Relaxed surfaces of IrLi (P-6m2)

Miller indices refer to the conventional cell with roughly a = 2.6 Å, c = 4.4 Å. A slab's termination, or an adsorbate's site, needn't be the most stable one. Unless it was free, the lattice is the bulk crystal's, which may come from another functional.

A (0001) slab (8 Ir and 8 Li atoms), relaxed in r2SCAN:
16
Lattice="2.6481 0 0 0 4.5866 0 0 0 31.7791" pbc="T T F"
Li 1.324 4.392 7.423
Ir 1.324 2.158 9.161
Ir 0 4.452 9.469
Li 0 1.503 11.467
Li 1.324 3.743 11.567
Ir 1.324 2.225 13.696
Ir 0 4.524 13.717
Li 0 1.465 15.889
Li 1.324 3.759 15.891
Ir 1.324 2.231 18.063
Ir 0 4.518 18.083
Li 0 1.449 20.212
Li 1.324 3.796 20.312
Ir 1.324 2.159 22.31
Ir 0 4.452 22.618
Li 0 2.098 24.357

A (10-11) slab (8 Ir and 8 Li atoms), relaxed in r2SCAN with the first 6 atoms held:
16
Lattice="2.6481 0 0 1.324 4.9306 0 0 0 28.8694" pbc="T T F"
Ir 2.648 1.731 11.559
Li 1.324 3.307 13.25
Ir 1.324 0.664 13.589
Li 2.648 2.24 15.281
Ir 1.324 4.528 15.619
Li 1.324 1.174 17.311
Li 1.324 1.52 6.864
Ir 2.648 3.766 7.554
Li 2.648 0.56 9.092
Ir 1.324 2.804 9.539
Li 2.648 4.392 11.19
Ir 2.648 3.472 17.634
Li 2.648 0.058 19.455
Ir 1.324 2.399 19.651
Ir 2.648 1.41 21.616
Li 2.648 3.958 21.745

A (20-21) slab (14 Ir and 14 Li atoms), relaxed in r2SCAN with the first 12 atoms held:
28
Lattice="2.6481 0 0 1.324 9.0258 0 0 0 28.9222" pbc="T T F"
Ir 1.324 7.86 11.596
Li 2.648 5.555 11.781
Ir 2.648 3.056 12.705
Li 1.324 0.751 12.89
Ir 2.648 7.278 13.814
Li 1.324 4.973 13.999
Ir 1.324 2.473 14.923
Li 2.648 0.168 15.108
Ir 1.324 6.695 16.032
Li 2.648 4.39 16.217
Ir 2.648 1.891 17.141
Li 2.648 8.612 17.326
Li 2.648 5.803 6.81
Ir 1.324 8.093 7.226
Li 1.324 1.439 7.503
Ir 2.648 3.691 8.338
Li 1.324 5.941 9.262
Ir 2.648 8.211 9.391
Li 2.648 1.324 10.295
Ir 1.324 3.604 10.542
Ir 2.648 6.115 18.222
Li 1.324 3.772 18.562
Ir 1.324 1.31 19.342
Li 1.324 8.029 19.591
Ir 1.324 5.573 20.406
Li 2.648 3.28 21.084
Ir 2.648 0.733 21.47
Li 2.648 7.407 21.904

A (10-14) slab (30 Ir and 30 Li atoms), relaxed in r2SCAN with the first 26 atoms held:
60
Lattice="5.2962 0 0 0 10.1587 0 0 0 29.1001" pbc="T T F"
Ir 1.324 5.822 11.758
Ir 3.972 5.822 11.758
Li 0 0.052 12.087
Li 2.648 0.052 12.087
Ir 0 3.751 12.744
Ir 2.648 3.751 12.744
Li 1.324 8.14 13.072
Li 3.972 8.14 13.072
Ir 1.324 1.68 13.729
Ir 3.972 1.68 13.729
Li 0 6.069 14.057
Li 2.648 6.069 14.057
Ir 0 9.768 14.714
Ir 2.648 9.768 14.714
Li 1.324 3.998 15.043
Li 3.972 3.998 15.043
Ir 1.324 7.697 15.7
Ir 3.972 7.697 15.7
Li 0 1.927 16.028
Li 2.648 1.927 16.028
Ir 0 5.626 16.685
Ir 2.648 5.626 16.685
Li 1.324 10.015 17.013
Li 3.972 10.015 17.013
Ir 1.324 3.555 17.67
Ir 3.972 3.555 17.67
Li 0 2.519 6.243
Li 2.648 10.109 7.539
Ir 1.341 3.875 7.923
Ir 3.955 3.876 7.923
Li 0 8.679 8.131
Ir 5.296 1.792 8.77
Ir 2.648 1.915 8.907
Li 1.343 6.234 9.066
Li 3.954 6.234 9.068
Ir 1.334 9.942 9.799
Ir 3.962 9.943 9.8
Li 0 4.195 10.119
Li 2.648 4.216 10.156
Ir 0 7.85 10.693
Ir 2.648 7.867 10.705
Li 1.315 2.132 11.102
Li 3.981 2.132 11.102
Li 0.008 7.949 17.993
Li 2.64 7.949 17.993
Ir 0 1.521 18.735
Ir 2.648 1.521 18.736
Li 1.324 5.887 18.966
Li 3.972 5.88 18.976
Ir 3.972 9.549 19.593
Ir 1.325 9.61 19.724
Li 2.686 3.864 19.983
Li 5.258 3.864 19.983
Ir 2.662 7.514 20.541
Ir 5.282 7.514 20.54
Li 3.972 1.375 21.032
Li 1.324 1.734 20.965
Ir 1.324 5.504 21.495
Ir 3.972 5.567 21.553
Li 1.324 7.719 22.738

A (30-32) slab (15 Ir and 15 Li atoms), relaxed in r2SCAN with the first 10 atoms held:
30
Lattice="2.6481 0 0 0 13.8744 0 0 0 24.4204" pbc="T T F"
Li 0 1.049 10.767
Ir 1.324 3.361 10.767
Li 1.324 10.046 11.489
Ir 0 12.358 11.489
Li 0 5.168 12.21
Ir 1.324 7.481 12.21
Li 1.324 0.291 12.932
Ir 0 2.603 12.932
Li 0 9.288 13.653
Ir 1.324 11.6 13.653
Li 1.324 10.991 6.624
Ir 0 13.231 7.204
Li 0 6.405 7.481
Ir 1.324 8.683 7.915
Li 1.324 1.671 7.96
Ir 0 3.972 8.648
Li 0 10.779 9.086
Ir 1.324 13.053 9.368
Li 1.324 5.944 9.899
Ir 0 8.239 10.083
Ir 0 6.748 14.354
Li 1.324 4.391 14.492
Ir 1.324 1.856 15.072
Li 0 13.401 15.159
Ir 0 10.882 15.772
Li 1.324 8.561 16.198
Ir 1.324 6.01 16.445
Li 0 3.655 16.898
Ir 0 1.09 17.157
Li 1.324 12.584 17.42

A (30-32) slab (30 Ir and 30 Li atoms), relaxed in r2SCAN with the first 24 atoms held:
60
Lattice="2.6481 0 0 0 27.7488 0 0 0 25.1419" pbc="T T F"
Li 0 1.049 10.767
Ir 1.324 3.361 10.767
Li 0 14.923 10.767
Ir 1.324 17.236 10.767
Li 1.324 10.046 11.489
Ir 0 12.358 11.489
Li 1.324 23.92 11.489
Ir 0 26.233 11.489
Li 0 5.168 12.21
Ir 1.324 7.481 12.21
Li 0 19.043 12.21
Ir 1.324 21.355 12.21
Li 1.324 0.291 12.932
Ir 0 2.603 12.932
Li 1.324 14.165 12.932
Ir 0 16.477 12.932
Li 0 9.288 13.653
Ir 1.324 11.6 13.653
Li 0 23.162 13.653
Ir 1.324 25.474 13.653
Li 1.324 4.41 14.375
Ir 0 6.722 14.375
Li 1.324 18.284 14.375
Ir 0 20.597 14.375
Li 1.324 24.84 6.635
Ir 0 27.082 7.194
Li 0 6.234 7.412
Li 0 20.278 7.461
Li 1.324 1.63 7.917
Ir 1.324 8.474 7.932
Ir 1.324 22.543 7.918
Li 1.324 15.54 8.372
Ir 0 3.897 8.633
Ir 0 17.85 8.64
Li 0 10.751 8.72
Li 0 24.63 9.091
Ir 1.324 26.89 9.346
Ir 1.324 13.038 9.397
Li 1.324 5.923 9.847
Li 1.324 19.818 9.894
Ir 0 8.198 10.087
Ir 0 22.099 10.088
Ir 1.324 1.855 15.063
Ir 1.324 15.741 15.073
Li 0 13.411 15.157
Li 0 27.25 15.211
Ir 0 10.89 15.768
Ir 0 24.711 15.8
Li 1.324 22.389 15.877
Li 1.324 8.556 16.196
Ir 1.324 6.002 16.451
Ir 1.324 19.87 16.494
Li 0 3.664 16.823
Li 0 17.537 16.914
Ir 0 1.124 17.16
Ir 0 14.968 17.156
Li 1.324 12.59 17.418
Li 1.324 26.521 17.612
Ir 1.324 23.958 17.872
Li 0 21.571 18.132

A (11-26) slab (17 Ir and 17 Li atoms), relaxed in r2SCAN:
34
Lattice="4.5866 0 0 0 9.0644 0 0 0 24.5211" pbc="T T F"
Li 3.752 7.033 5.944
Li 1.035 4.529 7.3
Ir 0.048 8.914 7.291
Ir 2.323 7.895 7.845
Li 3.837 2.284 8.357
Ir 0.057 6.667 8.46
Li 1.556 1.124 9
Ir 2.376 5.54 9.101
Ir 0.061 4.388 9.685
Li 3.857 8.981 9.713
Ir 2.341 3.245 10.338
Li 1.577 7.807 10.338
Ir 0.042 2.092 10.99
Li 3.861 6.631 10.98
Ir 2.332 0.945 11.63
Li 1.57 5.476 11.614
Li 3.858 4.313 12.261
Ir 0.038 8.845 12.261
Li 1.57 3.15 12.907
Ir 2.332 7.681 12.891
Li 3.861 1.995 13.541
Ir 0.042 6.535 13.531
Li 1.577 0.819 14.183
Ir 2.341 5.381 14.183
Ir 0.061 4.238 14.836
Li 3.857 8.709 14.808
Ir 2.376 3.086 15.42
Li 1.556 7.502 15.521
Ir 0.057 1.96 16.061
Li 3.837 6.342 16.165
Ir 2.323 0.731 16.676
Li 1.035 4.098 17.221
Ir 0.048 8.776 17.23
Li 3.752 1.593 18.577

A (20-23) slab (30 Ir and 30 Li atoms), relaxed in r2SCAN with the first 24 atoms held:
60
Lattice="5.2962 0 0 1.324 11.1148 0 0 0 27.8287" pbc="T T F"
Ir 2.648 0.589 11.513
Ir 5.296 0.589 11.513
Li 2.648 3.249 11.663
Li 5.296 3.249 11.663
Ir 1.324 5.437 12.413
Ir 3.972 5.437 12.413
Li 1.324 8.097 12.563
Li 3.972 8.097 12.563
Ir 2.648 10.284 13.314
Ir 5.296 10.284 13.314
Li 1.324 1.83 13.464
Li 3.972 1.83 13.464
Ir 2.648 4.017 14.215
Ir 5.296 4.017 14.215
Li 2.648 6.678 14.365
Li 5.296 6.678 14.365
Ir 1.324 8.865 15.115
Ir 3.972 8.865 15.115
Li 2.648 0.41 15.265
Li 5.296 0.41 15.265
Ir 1.324 2.598 16.016
Ir 3.972 2.598 16.016
Li 1.324 5.258 16.166
Li 3.972 5.258 16.166
Li 1.325 2.966 5.947
Li 2.647 6.067 7.821
Li 5.297 6.067 7.823
Ir 2.669 3.397 8.045
Ir 5.275 3.397 8.045
Li 1.324 10.976 8.717
Li 3.972 10.976 8.716
Ir 1.324 8.182 8.863
Ir 3.972 8.182 8.863
Ir 3.972 1.922 9.715
Ir 1.324 1.961 9.695
Li 1.324 4.762 9.81
Li 3.972 4.763 9.822
Ir 2.648 6.882 10.655
Ir 5.296 6.882 10.656
Li 2.648 9.564 10.703
Li 5.296 9.566 10.703
Ir 2.648 7.464 16.914
Ir 5.296 7.466 16.912
Li 2.63 10.074 17.126
Li 5.313 10.074 17.127
Ir 2.647 1.185 17.796
Ir 5.295 1.19 17.796
Li 2.646 3.78 18.06
Li 5.299 3.782 18.059
Ir 1.324 6.027 18.671
Ir 3.974 6.081 18.705
Li 3.971 8.669 18.974
Li 1.322 8.563 19.18
Ir 2.647 10.939 19.535
Ir 5.295 10.943 19.537
Li 1.324 2.332 20.116
Li 3.972 2.35 20.098
Ir 2.632 4.715 20.428
Ir 5.312 4.712 20.428
Li 3.974 6.717 21.366
